Relaxed point defects in MgSiAl2O6 (R3)

Each is one defect in a periodic cell, named by the atoms that it adds and removes. Nearby atoms may have rearranged, and its site needn't be the most stable one. Unless it was free, the lattice is the bulk crystal's, which may come from another functional.

One interstitial Cl atom (Al16ClMg8O48Si8, charge -1), loosely relaxed in r2SCAN+rVV10:
81
Lattice="-4.7639 -8.2514 0 -9.5279 0 0 -4.7639 -2.7505 -8.6461" pbc="T T T"
Mg -14.27 -8.252 -8.308
Mg -7.209 -4.17 -8.299
Mg -9.52 -8.325 -8.181
Mg -11.924 -4.119 -8.175
O -9.061 -4.299 -7.687
O -13.368 -9.865 -7.626
O -8.495 -9.868 -7.589
O -11.422 -8.33 -7.574
O -13.431 -6.661 -7.551
O -11.008 -5.773 -7.609
O -6.244 -2.556 -7.579
O -16.064 -8.31 -7.528
O -8.605 -6.765 -7.509
O -6.213 -5.71 -7.543
O -13.75 -4.178 -7.548
O -11.035 -2.512 -7.509
Si -9.543 -2.868 -6.794
Si -11.933 -6.923 -6.689
Si -7.136 -6.932 -6.672
Si -4.73 -2.737 -6.699
Al -9.54 -5.585 -6.407
Al -11.935 -9.686 -6.338
Al -14.289 -5.524 -6.287
Al -16.626 -9.652 -6.247
O -8.18 -3.094 -5.853
O -10.035 -9.585 -5.756
O -10.336 -4.071 -5.578
O -14.935 -9.754 -5.474
O -7.832 -8.155 -5.467
O -12.693 -8.141 -5.522
O -15.204 -6.921 -5.483
O -10.468 -6.946 -5.521
O -7.861 -5.702 -5.518
O -12.602 -5.626 -5.511
O -5.501 -4.02 -5.524
O -12.824 -2.827 -5.49
Al -7.189 -4.265 -4.755
Al -14.291 -8.269 -4.566
Al -9.473 -8.242 -4.63
Al -11.885 -4.164 -4.616
Cl -6.91 -2.185 -4.205
Mg -11.915 -6.859 -3.971
Mg -9.525 -2.753 -4.006
Mg -7.102 -6.876 -3.95
Mg -4.693 -2.82 -3.89
O -10.97 -5.254 -3.256
O -6.226 -8.45 -3.221
O -13.751 -6.919 -3.225
O -8.932 -6.864 -3.233
O -6.237 -5.216 -3.227
O -3.78 -4.386 -3.212
O -8.506 -4.265 -3.24
O -11.368 -2.786 -3.249
O -3.902 -1.116 -3.238
O -10.949 -8.317 -3.124
O -8.732 -1.114 -3.112
Si -9.487 -5.452 -2.362
Si -2.401 -1.378 -2.365
Si -4.734 -5.551 -2.293
O -5.916 -2.731 -2.258
Si -7.066 -1.276 -2.141
Al -11.901 -4.145 -1.965
Al -14.324 -8.286 -1.925
Al -9.507 -8.151 -1.941
Al -7.053 -4.13 -1.876
O -7.832 -8.347 -1.196
O -5.534 -6.816 -1.182
O -10.258 -6.65 -1.177
O -12.771 -5.592 -1.192
O -8.052 -5.528 -1.192
O -10.199 -4.186 -1.205
O -3.195 -2.629 -1.241
O -10.513 -1.442 -1.158
O -12.652 -8.321 -1.12
O -7.924 -2.585 -1.134
O -5.391 -4.488 -1.018
O -5.718 -1.03 -0.919
Al -4.933 -2.71 -0.58
Al -11.873 -6.883 -0.266
Al -7.14 -6.894 -0.296
Al -9.545 -2.735 -0.273

One interstitial Cl atom (Al16ClMg8O48Si8, charge +1), loosely relaxed in r2SCAN+rVV10:
81
Lattice="-4.7639 -8.2514 0 -9.5279 0 0 -4.7639 -2.7505 -8.6461" pbc="T T T"
Mg -14.281 -8.286 -8.309
Mg -9.537 -8.249 -8.307
Mg -11.91 -4.079 -8.296
O -13.338 -9.855 -7.578
O -8.567 -9.815 -7.577
O -16.11 -8.303 -7.553
O -11.358 -8.291 -7.563
O -9.029 -4.165 -7.561
O -11.032 -2.502 -7.559
O -6.234 -2.52 -7.577
O -13.389 -6.696 -7.526
O -8.629 -6.653 -7.513
O -10.986 -5.686 -7.548
O -6.122 -5.768 -7.427
O -13.645 -4.2 -7.38
Mg -7.153 -4.145 -7.069
Si -11.9 -6.901 -6.674
Si -7.13 -6.938 -6.656
Si -9.566 -2.741 -6.695
Si -4.723 -2.728 -6.695
Al -16.672 -9.629 -6.291
Al -11.9 -9.604 -6.319
Al -9.562 -5.51 -6.269
Al -14.261 -5.538 -6.188
O -8.039 -2.842 -5.565
O -14.966 -9.731 -5.511
O -10.225 -9.726 -5.542
O -12.662 -8.133 -5.509
O -7.905 -8.107 -5.501
O -10.476 -6.924 -5.529
O -12.582 -5.635 -5.471
O -7.831 -5.526 -5.527
O -10.307 -3.977 -5.506
O -5.613 -4 -5.515
O -12.856 -2.768 -5.493
O -15.223 -6.951 -5.439
Al -9.576 -8.238 -4.658
Al -14.253 -8.265 -4.61
Al -11.935 -4.125 -4.631
Al -7.169 -4.107 -4.459
Mg -7.168 -6.85 -3.961
Mg -11.904 -6.845 -3.959
Mg -4.799 -2.776 -4.005
Mg -9.577 -2.744 -3.964
O -3.991 -1.109 -3.384
O -11 -8.433 -3.264
O -6.153 -8.441 -3.254
O -9.05 -6.839 -3.318
O -3.859 -4.355 -3.288
O -11.454 -2.719 -3.284
O -13.734 -6.903 -3.241
O -6.29 -5.27 -3.22
O -11.034 -5.212 -3.247
O -8.587 -4.274 -3.214
O -6.592 -2.785 -3.218
O -8.637 -1.165 -3.224
Si -2.54 -1.204 -2.66
Si -9.537 -5.468 -2.361
Si -4.787 -5.495 -2.353
Si -7.133 -1.375 -2.349
Al -14.192 -8.175 -1.973
Al -9.628 -8.185 -2.006
Al -11.943 -4.153 -2.006
Al -7.146 -4.142 -1.903
O -7.925 -8.172 -1.469
O -3.481 -2.816 -1.305
O -12.526 -8.312 -1.209
O -10.319 -6.694 -1.21
O -5.53 -6.74 -1.207
O -12.854 -5.549 -1.203
O -8.092 -5.542 -1.186
O -5.496 -4.258 -1.156
O -10.199 -4.205 -1.191
O -5.702 -1.384 -1.199
O -7.831 -2.633 -1.139
O -9.913 -1.22 -0.86
Cl -1.966 -1.881 -0.839
Al -7.164 -6.945 -0.342
Al -11.91 -6.847 -0.294
Al -9.364 -2.83 -0.172
Al -4.878 -2.749 -0.236

One interstitial Cl atom (Al16ClMg8O48Si8, charge +3), loosely relaxed in r2SCAN+rVV10:
81
Lattice="-4.7639 -8.2514 0 -9.5279 0 0 -4.7639 -2.7505 -8.6461" pbc="T T T"
Mg -14.304 -8.274 -8.291
Mg -9.503 -8.254 -8.291
Mg -11.92 -4.107 -8.291
O -8.568 -9.823 -7.566
O -16.131 -8.294 -7.565
O -6.186 -5.719 -7.569
O -9.004 -4.158 -7.57
O -11.028 -2.511 -7.568
O -6.244 -2.502 -7.569
O -13.353 -9.792 -7.479
O -11.337 -8.271 -7.535
O -13.403 -6.675 -7.535
O -8.664 -6.671 -7.478
O -10.985 -5.685 -7.535
O -13.71 -4.169 -7.477
Mg -7.146 -4.127 -7.012
Si -11.909 -6.877 -6.662
Si -7.135 -6.918 -6.698
Si -9.57 -2.74 -6.698
Si -4.732 -2.721 -6.698
Al -16.672 -9.628 -6.328
Al -11.906 -9.597 -6.25
Al -14.265 -5.52 -6.249
Al -9.555 -5.517 -6.249
O -15.001 -9.724 -5.472
O -10.211 -9.735 -5.519
O -12.652 -8.105 -5.493
O -7.897 -8.135 -5.471
O -15.232 -6.92 -5.519
O -10.476 -6.908 -5.493
O -12.599 -5.622 -5.492
O -7.813 -5.526 -5.532
O -10.284 -3.982 -5.52
O -5.601 -4.009 -5.532
O -8.02 -2.85 -5.533
O -12.828 -2.775 -5.471
Al -14.248 -8.219 -4.656
Al -9.577 -8.233 -4.655
Al -11.901 -4.18 -4.655
Al -7.145 -4.126 -4.443
Mg -11.91 -6.877 -3.953
Mg -7.168 -6.795 -4.014
Mg -9.444 -2.775 -4.016
Mg -4.824 -2.811 -4.014
O -6.18 -8.38 -3.307
O -11.311 -2.832 -3.307
O -3.943 -1.165 -3.308
O -10.976 -8.458 -3.246
O -13.747 -6.892 -3.245
O -8.982 -6.92 -3.24
O -11.006 -5.278 -3.248
O -6.26 -5.262 -3.213
O -8.57 -4.325 -3.212
O -3.807 -4.317 -3.24
O -6.604 -2.792 -3.211
Si -2.381 -1.375 -3.159
O -8.649 -1.139 -3.24
Si -9.513 -5.498 -2.349
Si -4.773 -5.488 -2.348
Si -7.151 -1.391 -2.349
Al -14.191 -8.178 -1.985
Al -9.641 -8.205 -1.984
Al -11.894 -4.25 -1.985
Al -7.146 -4.128 -1.892
O -12.556 -8.348 -1.192
O -5.54 -6.759 -1.196
O -10.314 -6.705 -1.194
O -12.856 -5.582 -1.193
O -8.085 -5.53 -1.152
O -10.226 -4.202 -1.194
O -5.464 -4.242 -1.151
O -7.888 -2.613 -1.153
O -5.67 -1.423 -1.194
O -7.999 -8.106 -1.111
O -3.268 -2.88 -1.107
O -10.163 -1.394 -1.106
Cl -2.377 -1.377 -0.989
Al -11.908 -6.877 -0.286
Al -7.113 -6.773 -0.19
Al -9.45 -2.832 -0.189
Al -4.868 -2.776 -0.19

One interstitial Cl atom (Al16ClMg8O48Si8, charge +5), loosely relaxed in r2SCAN+rVV10:
81
Lattice="-4.7639 -8.2514 0 -9.5279 0 0 -4.7639 -2.7505 -8.6461" pbc="T T T"
Mg -14.291 -8.297 -8.29
Mg -9.487 -8.226 -8.291
Mg -11.948 -4.104 -8.29
O -8.589 -9.819 -7.573
O -16.121 -8.274 -7.579
O -6.177 -5.67 -7.589
O -8.976 -4.178 -7.584
O -11.024 -2.525 -7.585
O -6.287 -2.513 -7.591
O -13.377 -9.832 -7.48
O -11.344 -8.279 -7.523
O -13.405 -6.658 -7.522
O -8.61 -6.673 -7.472
O -10.974 -5.687 -7.521
O -13.726 -4.112 -7.466
Mg -7.151 -4.122 -6.838
Si -11.907 -6.877 -6.653
Si -7.062 -6.874 -6.727
Si -9.578 -2.799 -6.711
Si -4.806 -2.676 -6.731
Al -16.668 -9.624 -6.482
Al -11.954 -9.585 -6.227
Al -9.54 -5.555 -6.226
Al -14.231 -5.481 -6.225
O -10.231 -9.759 -5.544
O -12.683 -8.095 -5.489
O -15.238 -6.891 -5.546
O -10.461 -6.939 -5.488
O -12.575 -5.594 -5.486
O -7.797 -5.552 -5.509
O -10.255 -3.989 -5.539
O -5.587 -3.984 -5.507
O -8.04 -2.849 -5.505
O -15.115 -9.705 -5.401
O -7.846 -8.299 -5.351
O -12.701 -2.641 -5.337
Al -9.602 -8.281 -4.625
Al -14.279 -8.186 -4.637
Al -11.842 -4.176 -4.623
Al -7.146 -4.127 -4.366
Mg -7.141 -6.791 -3.96
Mg -9.445 -2.794 -3.959
Mg -4.845 -2.803 -3.958
Si -2.406 -1.392 -3.997
Mg -11.912 -6.877 -3.946
O -6.213 -8.425 -3.358
O -10.996 -8.477 -3.257
O -13.759 -6.871 -3.261
O -10.981 -5.284 -3.256
O -11.313 -2.793 -3.331
O -3.919 -1.182 -3.327
O -8.949 -6.965 -3.21
O -6.236 -5.237 -3.179
O -8.563 -4.359 -3.179
O -3.784 -4.274 -3.209
O -6.637 -2.783 -3.177
O -8.697 -1.144 -3.213
Si -9.506 -5.55 -2.346
Si -4.734 -5.465 -2.345
Si -7.196 -1.371 -2.345
Al -14.293 -8.172 -2.052
Al -9.606 -8.292 -2.043
Al -11.838 -4.175 -2.042
Al -7.146 -4.126 -1.85
O -12.636 -8.354 -1.206
O -7.772 -8.381 -1.161
O -10.273 -6.768 -1.204
O -5.536 -6.75 -1.186
O -12.825 -5.52 -1.204
O -10.221 -4.22 -1.181
O -3.151 -2.55 -1.151
O -10.509 -1.459 -1.157
O -5.687 -1.419 -1.179
O -8.072 -5.577 -1.14
O -5.425 -4.203 -1.138
O -7.944 -2.6 -1.139
Cl -2.382 -1.377 -0.57
Al -11.91 -6.883 -0.4
Al -7.076 -6.752 -0.175
Al -9.458 -2.879 -0.178
Al -4.909 -2.748 -0.172

One interstitial Cl atom (Al16ClMg8O48Si8, atomic moments summing to 0.9 μB), loosely relaxed in r2SCAN+rVV10:
81
Lattice="-4.7639 -8.2514 0 -9.5279 0 0 -4.7639 -2.7505 -8.6461" pbc="T T T"
Mg -14.252 -8.253 -8.283
Mg -9.488 -8.278 -8.294
Mg -11.909 -4.117 -8.217
Mg -7.184 -4.088 -8.171
O -9.134 -4.264 -7.726
O -8.499 -9.815 -7.556
O -11.35 -8.199 -7.628
O -6.164 -2.436 -7.594
O -13.291 -9.837 -7.541
O -16.062 -8.296 -7.527
O -8.626 -6.704 -7.534
O -13.433 -6.633 -7.533
O -10.991 -5.709 -7.539
O -6.222 -5.69 -7.496
O -13.744 -4.151 -7.519
O -10.999 -2.51 -7.531
Si -9.517 -2.846 -6.767
Si -7.136 -6.932 -6.651
Si -11.931 -6.826 -6.669
Si -4.694 -2.717 -6.678
Al -11.758 -9.453 -6.448
Al -9.532 -5.558 -6.308
Al -14.288 -5.505 -6.257
Al -16.601 -9.656 -6.249
O -7.996 -3.533 -6.176
O -10.06 -9.647 -5.595
O -14.871 -9.784 -5.471
O -7.835 -8.189 -5.469
O -12.657 -8.039 -5.547
O -15.191 -6.936 -5.469
O -10.446 -6.936 -5.487
O -7.864 -5.803 -5.453
O -12.589 -5.581 -5.493
O -10.273 -4.018 -5.506
O -5.489 -3.998 -5.463
O -12.795 -2.811 -5.493
Al -7.119 -4.383 -4.682
Cl -7.52 -2.215 -4.729
Al -14.256 -8.251 -4.571
Al -9.472 -8.241 -4.587
Al -11.894 -4.14 -4.592
Mg -11.882 -6.869 -3.957
Mg -7.116 -6.963 -3.924
Mg -4.745 -2.754 -3.948
Mg -9.608 -2.761 -3.84
O -6.182 -8.484 -3.188
O -10.97 -8.43 -3.189
O -13.72 -6.921 -3.215
O -8.957 -6.912 -3.206
O -10.991 -5.26 -3.224
O -6.253 -5.292 -3.233
O -8.531 -4.313 -3.234
O -3.804 -4.341 -3.221
O -11.398 -2.791 -3.202
O -3.877 -1.137 -3.196
O -8.675 -1.134 -3.029
O -6.342 -2.745 -2.824
Si -9.503 -5.494 -2.343
Si -4.743 -5.511 -2.349
Si -2.394 -1.388 -2.294
Si -7.101 -1.339 -2.18
Al -14.292 -8.259 -1.886
Al -9.529 -8.24 -1.937
Al -11.909 -4.135 -1.939
Al -7.114 -4.101 -1.913
O -7.833 -8.345 -1.16
O -10.263 -6.717 -1.162
O -5.513 -6.741 -1.195
O -12.803 -5.561 -1.175
O -8.061 -5.536 -1.184
O -10.202 -4.208 -1.179
O -3.158 -2.628 -1.176
O -12.594 -8.322 -1.096
O -5.42 -4.294 -1.132
O -7.923 -2.612 -1.08
O -10.494 -1.419 -1.111
O -5.703 -1.309 -1.063
Al -11.874 -6.862 -0.252
Al -7.125 -6.875 -0.343
Al -4.79 -2.774 -0.334
Al -9.549 -2.74 -0.235

One interstitial Cl atom (Al16ClMg8O48Si8, charge +2, atomic moments summing to 0.9 μB), loosely relaxed in r2SCAN+rVV10:
81
Lattice="-4.7639 -8.2514 0 -9.5279 0 0 -4.7639 -2.7505 -8.6461" pbc="T T T"
Mg -14.3 -8.26 -8.288
Mg -9.51 -8.267 -8.315
Mg -7.17 -4.169 -8.323
Mg -11.838 -4.147 -8.344
O -13.682 -4.258 -7.682
O -8.579 -9.899 -7.625
O -13.343 -9.825 -7.582
O -16.149 -8.304 -7.576
O -11.337 -8.282 -7.553
O -13.383 -6.676 -7.583
O -6.201 -5.749 -7.606
O -10.975 -2.535 -7.602
O -6.3 -2.494 -7.626
O -8.655 -6.673 -7.538
O -10.949 -5.695 -7.542
O -8.957 -4.186 -7.542
Si -4.82 -2.903 -7.141
Si -11.896 -6.871 -6.678
Si -7.158 -6.896 -6.681
Si -9.506 -2.774 -6.681
Al -16.575 -9.617 -6.337
Al -12.02 -9.576 -6.312
Al -14.271 -5.626 -6.318
Al -9.509 -5.504 -6.227
O -5.672 -4.149 -5.773
O -14.932 -9.729 -5.532
O -7.942 -8.166 -5.516
O -12.711 -8.07 -5.531
O -15.241 -6.97 -5.529
O -10.468 -6.868 -5.469
O -12.606 -5.603 -5.518
O -7.822 -5.637 -5.501
O -10.228 -4.008 -5.48
O -12.443 -2.913 -5.541
O -8.056 -2.798 -5.537
O -10.58 -9.427 -5.233
Cl -4.537 -2.315 -5.196
Al -14.292 -8.264 -4.616
Al -7.13 -4.121 -4.62
Al -9.531 -8.09 -4.494
Al -11.813 -4.233 -4.531
Mg -11.933 -6.899 -3.972
Mg -7.108 -6.864 -3.975
Mg -9.511 -2.749 -3.984
O -6.226 -5.25 -3.255
O -6.597 -2.767 -3.256
O -8.635 -1.135 -3.259
O -6.175 -8.44 -3.244
O -13.741 -6.925 -3.246
O -8.932 -6.885 -3.206
O -11.001 -5.304 -3.218
O -3.773 -4.355 -3.243
O -8.568 -4.315 -3.243
O -11.324 -2.786 -3.171
O -3.843 -1.087 -3.178
O -10.958 -8.363 -3.096
Mg -4.741 -2.76 -2.702
Si -4.739 -5.541 -2.382
Si -7.174 -1.355 -2.381
Si -2.319 -1.344 -2.357
Si -9.497 -5.489 -2.349
Al -14.277 -8.251 -1.982
Al -7.159 -4.131 -1.985
Al -9.505 -8.215 -1.889
Al -11.869 -4.154 -1.935
O -12.594 -8.372 -1.178
O -7.804 -8.351 -1.165
O -10.252 -6.717 -1.159
O -5.518 -6.727 -1.2
O -12.831 -5.565 -1.191
O -8.056 -5.53 -1.194
O -10.193 -4.24 -1.19
O -5.419 -4.167 -1.236
O -7.887 -2.615 -1.219
O -3.201 -2.647 -1.207
O -5.619 -1.488 -1.202
O -10.446 -1.414 -1.171
Al -11.874 -6.891 -0.329
Al -7.153 -6.847 -0.32
Al -9.494 -2.797 -0.34
Al -4.754 -2.78 -0.127

One interstitial Cl atom (Al16ClMg8O48Si8, charge +4, atomic moments summing to 0.9 μB), loosely relaxed in r2SCAN+rVV10:
81
Lattice="-4.7639 -8.2514 0 -9.5279 0 0 -4.7639 -2.7505 -8.6461" pbc="T T T"
Mg -14.292 -8.284 -8.295
Mg -9.498 -8.231 -8.297
Mg -11.938 -4.107 -8.296
O -8.592 -9.816 -7.557
O -16.122 -8.276 -7.569
O -6.154 -5.681 -7.578
O -9.007 -4.188 -7.568
O -11.031 -2.523 -7.57
O -6.295 -2.491 -7.583
O -11.351 -8.28 -7.528
O -13.401 -6.652 -7.527
O -10.974 -5.691 -7.527
O -13.404 -9.807 -7.443
O -8.617 -6.704 -7.434
O -13.688 -4.097 -7.416
Mg -7.16 -4.125 -6.991
Si -11.906 -6.875 -6.656
Si -7.06 -6.865 -6.72
Si -9.578 -2.8 -6.697
Si -4.828 -2.677 -6.735
Al -16.67 -9.621 -6.465
Al -11.954 -9.587 -6.234
Al -9.543 -5.551 -6.233
Al -14.232 -5.482 -6.231
O -10.228 -9.751 -5.531
O -12.676 -8.092 -5.49
O -15.232 -6.899 -5.533
O -10.467 -6.937 -5.487
O -12.575 -5.6 -5.483
O -7.787 -5.553 -5.527
O -10.264 -3.991 -5.519
O -5.589 -3.97 -5.527
O -8.048 -2.858 -5.524
O -15.121 -9.702 -5.372
O -7.844 -8.31 -5.32
O -12.668 -2.618 -5.276
Al -9.605 -8.268 -4.611
Al -14.265 -8.187 -4.621
Al -11.847 -4.192 -4.598
Al -7.146 -4.128 -4.425
Si -2.407 -1.401 -3.972
Mg -11.913 -6.881 -3.943
Mg -7.145 -6.803 -3.949
Mg -9.448 -2.787 -3.942
Mg -4.837 -2.803 -3.949
O -10.983 -8.47 -3.252
O -6.21 -8.434 -3.331
O -13.756 -6.887 -3.254
O -11.308 -2.793 -3.284
O -3.917 -1.182 -3.294
O -8.973 -6.934 -3.24
O -10.996 -5.285 -3.245
O -6.242 -5.243 -3.204
O -8.563 -4.352 -3.199
O -3.8 -4.312 -3.241
O -6.63 -2.788 -3.199
O -8.654 -1.138 -3.244
Si -9.514 -5.527 -2.349
Si -4.752 -5.484 -2.349
Si -7.173 -1.377 -2.348
Al -9.587 -8.27 -2.03
Al -14.276 -8.201 -2.037
Al -11.871 -4.17 -2.024
Al -7.146 -4.129 -1.881
O -12.608 -8.348 -1.209
O -5.536 -6.751 -1.196
O -10.283 -6.748 -1.207
O -12.838 -5.542 -1.205
O -10.224 -4.221 -1.185
O -5.693 -1.418 -1.189
O -7.957 -8.18 -1.088
O -8.079 -5.553 -1.146
O -5.448 -4.225 -1.144
O -3.262 -2.809 -1.097
O -7.91 -2.611 -1.143
O -10.211 -1.387 -1.067
Cl -2.382 -1.38 -0.858
Al -11.906 -6.88 -0.39
Al -7.088 -6.76 -0.198
Al -9.456 -2.868 -0.202
Al -4.901 -2.751 -0.193
